Relaxed structures from a DFT study of atomic P adsorbed on Al/Rh-terminated RhAl(110)

They can include metastable forms and reference structures, such as a clean host or a free molecule. Learned potentials proposed many of the starting structures, and made any amorphous part.

A slab (Al32PRh32), relaxed in rev-vdW-DF2 with the first 32 atoms held:
65
Lattice="10.3569 0 0 -3.4523 9.7646 0 0 0 20" pbc="T T F"
Rh 0.863 1.221 6
Al 3.452 1.221 6
Rh 6.042 1.221 6
Al 8.631 1.221 6
Al 0 3.662 6
Rh 2.589 3.662 6
Al 5.178 3.662 6
Rh 7.768 3.662 6
Rh -0.863 6.103 6
Al 1.726 6.103 6
Rh 4.315 6.103 6
Al 6.905 6.103 6
Al -1.726 8.544 6
Rh 0.863 8.544 6
Al 3.452 8.544 6
Rh 6.042 8.544 6
Al 0 0 8.114
Rh 2.589 0 8.114
Al 5.178 0 8.114
Rh 7.768 0 8.114
Rh -0.863 2.441 8.114
Al 1.726 2.441 8.114
Rh 4.315 2.441 8.114
Al 6.905 2.441 8.114
Al -1.726 4.882 8.114
Rh 0.863 4.882 8.114
Al 3.452 4.882 8.114
Rh 6.042 4.882 8.114
Rh -2.589 7.324 8.114
Al 0 7.324 8.114
Rh 2.589 7.324 8.114
Al 5.179 7.324 8.114
Rh 0.866 1.218 10.185
Al 3.445 1.206 10.227
Rh 6.025 1.22 10.188
Al 8.631 1.22 10.24
Rh 2.617 3.648 10.22
Al 0.004 3.661 10.238
Rh 7.761 3.675 10.188
Rh -0.872 6.11 10.181
Al 1.723 6.104 10.244
Rh 4.337 6.08 10.221
Al 6.915 6.114 10.227
Rh 0.852 8.548 10.181
Al 3.453 8.54 10.238
Rh 6.043 8.54 10.184
Al 5.189 3.653 10.268
Al -1.731 8.546 10.256
Rh -0.851 2.439 12.24
Rh 0.817 4.893 12.241
Rh 2.565 7.365 12.241
Rh 4.322 9.756 12.24
Rh 2.605 0.035 12.252
Rh 6.048 4.842 12.35
Rh 7.74 7.297 12.253
Rh 4.357 2.448 12.352
Al 6.967 2.398 12.421
Al -0.019 7.337 12.412
Al -3.449 9.763 12.424
Al 5.193 0.02 12.467
Al 1.721 2.461 12.465
Al 8.617 4.863 12.466
Al 3.317 4.979 12.471
Al 5.158 7.323 12.463
P 4.818 3.915 14.083

A slab (Al32PRh32), relaxed in rev-vdW-DF2 with the first 32 atoms held:
65
Lattice="10.3569 0 0 -3.4523 9.7646 0 0 0 20" pbc="T T F"
Rh 0.863 1.221 6
Al 3.452 1.221 6
Rh 6.042 1.221 6
Al 8.631 1.221 6
Al 0 3.662 6
Rh 2.589 3.662 6
Al 5.178 3.662 6
Rh 7.768 3.662 6
Rh -0.863 6.103 6
Al 1.726 6.103 6
Rh 4.315 6.103 6
Al 6.905 6.103 6
Al -1.726 8.544 6
Rh 0.863 8.544 6
Al 3.452 8.544 6
Rh 6.042 8.544 6
Al 0 0 8.114
Rh 2.589 0 8.114
Al 5.178 0 8.114
Rh 7.768 0 8.114
Rh -0.863 2.441 8.114
Al 1.726 2.441 8.114
Rh 4.315 2.441 8.114
Al 6.905 2.441 8.114
Al -1.726 4.882 8.114
Rh 0.863 4.882 8.114
Al 3.452 4.882 8.114
Rh 6.042 4.882 8.114
Rh -2.589 7.324 8.114
Al 0 7.324 8.114
Rh 2.589 7.324 8.114
Al 5.179 7.324 8.114
Rh 0.831 1.243 10.21
Al 3.437 1.216 10.236
Rh 6.034 1.209 10.182
Rh 2.589 3.662 10.182
Rh 7.767 3.662 10.191
Rh -0.855 6.114 10.182
Al 1.741 6.107 10.236
Rh 4.347 6.081 10.21
Rh 0.863 8.544 10.186
Al 3.453 8.528 10.236
Rh 6.042 8.544 10.182
Al -1.726 8.56 10.236
Al 8.623 1.224 10.266
Al -0.007 3.668 10.265
Al 5.184 3.655 10.266
Al 6.912 6.099 10.265
Rh 2.568 0.015 12.247
Rh 4.256 2.422 12.242
Rh 0.923 4.901 12.242
Rh 2.61 7.308 12.247
Rh -2.591 7.385 12.242
Rh 4.318 9.703 12.242
Rh 9.431 2.486 12.315
Rh 6.106 4.838 12.315
Al 10.342 0.04 12.436
Al 6.767 2.246 12.385
Al 1.683 2.442 12.436
Al 3.495 4.882 12.436
Al -1.588 5.077 12.385
Al 5.193 7.283 12.436
Al 0.034 7.371 12.449
Al 1.692 9.717 12.449
P 7.766 3.663 13.929
